Relaxed structures from a DFT study of the gas-phase ligand exchange Pt(MeCp)(CH3)3 + Zn(C2H5)2 → Pt(C2H5)(MeCp)(CH3)2 + Zn(C2H5)(CH3)

They can include metastable forms and fragments. Learned potentials proposed many of the starting structures.

A free molecule (10 C, 18 H and 1 Pt atoms, singlet), relaxed in ωB97X-D3(BJ):
29
pbc="F F F"
Pt 0.391 -0.19 -0.188
C 1.742 0.546 1.173
H 2.316 -0.32 1.543
H 2.459 1.208 0.664
C 1.074 1.282 2.329
H 1.826 1.672 3.038
H 0.397 0.623 2.896
H 0.48 2.138 1.972
C 2.018 -0.362 -1.425
H 1.689 -0.756 -2.399
H 2.75 -1.059 -0.987
H 2.514 0.605 -1.592
C 0.231 1.726 -0.886
H -0.011 1.706 -1.96
H 1.155 2.305 -0.747
H -0.583 2.235 -0.345
C -2.852 0.181 -1.123
H -3.865 -0.25 -1.075
H -2.879 1.164 -0.631
H -2.596 0.333 -2.181
C -1.864 -0.73 -0.455
C -1.088 -1.74 -1.088
H -1.109 -1.983 -2.15
C -0.3 -2.401 -0.08
H 0.386 -3.231 -0.245
C -0.594 -1.793 1.167
H -0.153 -2.061 2.127
C -1.543 -0.743 0.943
H -1.994 -0.106 1.704
